Relaxed surfaces of TiPt2 (Immm)

Miller indices refer to the conventional cell with roughly a = 2.8 Å, b = 3.8 Å, c = 8.7 Å. A slab's termination, or an adsorbate's site, needn't be the most stable one. Unless it was free, the lattice is the bulk crystal's, which may come from another functional.

A (013) slab (8 Pt and 4 Ti atoms), relaxed in r2SCAN:
12
Lattice="2.8457 0 0 1.4229 7.0608 0 0 0 21.623" pbc="T T F"
Pt 1.423 3.58 7.266
Pt 2.846 1.129 7.436
Ti 2.846 5.787 7.579
Ti 1.423 1.748 9.677
Pt 2.845 4.043 9.685
Pt 1.423 6.476 9.671
Pt 2.846 2.479 11.938
Ti 1.423 4.774 11.946
Pt 1.423 0.046 11.952
Ti 2.845 0.735 14.044
Pt 2.845 5.394 14.187
Pt 1.423 2.942 14.358

A (013) slab with O added as an adsorbate (1 O, 16 Pt and 8 Ti atoms), relaxed in r2SCAN with the first 12 atoms held:
25
Lattice="5.6915 0 0 1.4229 7.0608 0 0 0 21.623" pbc="T T F"
Pt 1.423 3.58 6.016
Pt 4.269 3.58 6.016
Pt 2.846 1.129 6.186
Pt 5.692 1.129 6.186
Ti 2.846 5.787 6.329
Ti 5.692 5.787 6.329
Ti 1.423 1.748 8.427
Ti 4.268 1.748 8.427
Pt 2.845 4.043 8.435
Pt 5.691 4.043 8.435
Pt 1.423 6.476 8.421
Pt 4.269 6.476 8.421
Pt 2.842 2.414 10.637
Pt 5.683 2.431 10.627
Ti 1.428 4.721 10.723
Ti 4.274 4.746 10.687
Pt 5.695 7.058 10.699
Pt 1.418 0.035 10.779
Ti 2.826 0.728 12.927
Ti 5.741 0.732 12.935
Pt 1.361 3.118 12.926
Pt 2.928 5.296 12.854
Pt 4.257 2.921 13.026
Pt 5.732 5.484 12.956
O 1.44 0.704 14.133

A (013) slab (16 Pt and 8 Ti atoms), relaxed in HSE06+D4 with the first 12 atoms held:
24
Lattice="5.6915 0 0 1.4229 7.0608 0 0 0 21.623" pbc="T T F"
Pt 1.423 3.58 6.016
Pt 4.269 3.58 6.016
Pt 2.846 1.129 6.186
Pt 5.692 1.129 6.186
Ti 2.846 5.787 6.329
Ti 5.692 5.787 6.329
Ti 1.423 1.748 8.427
Ti 4.268 1.748 8.427
Pt 2.845 4.043 8.435
Pt 5.691 4.043 8.435
Pt 1.423 6.476 8.421
Pt 4.269 6.476 8.421
Pt 2.849 2.465 10.644
Pt 5.695 2.465 10.644
Ti 1.422 4.75 10.624
Ti 4.268 4.75 10.624
Pt 1.419 0.033 10.666
Pt 4.264 0.033 10.666
Ti 2.841 0.694 12.727
Ti 5.687 0.694 12.727
Pt 2.858 5.322 12.827
Pt 5.704 5.322 12.827
Pt 1.416 2.852 13.054
Pt 4.262 2.852 13.054

A (013) slab with O added as an adsorbate (1 O, 16 Pt and 8 Ti atoms), relaxed in HSE06+D4 with the first 12 atoms held:
25
Lattice="5.6915 0 0 1.4229 7.0608 0 0 0 21.623" pbc="T T F"
Pt 1.423 3.58 6.016
Pt 4.269 3.58 6.016
Pt 2.846 1.129 6.186
Pt 5.692 1.129 6.186
Ti 2.846 5.787 6.329
Ti 5.692 5.787 6.329
Ti 1.423 1.748 8.427
Ti 4.268 1.748 8.427
Pt 2.845 4.043 8.435
Pt 5.691 4.043 8.435
Pt 1.423 6.476 8.421
Pt 4.269 6.476 8.421
Pt 2.84 2.402 10.589
Pt 5.678 2.421 10.58
Ti 4.273 4.729 10.628
Pt 1.415 0.034 10.731
Ti 1.425 4.695 10.668
Pt 5.694 7.049 10.658
Ti 2.819 0.711 12.835
Ti 5.736 0.722 12.843
Pt 2.914 5.278 12.76
Pt 1.356 3.099 12.858
Pt 5.73 5.466 12.872
Pt 4.254 2.909 12.955
O 1.434 0.718 14.015
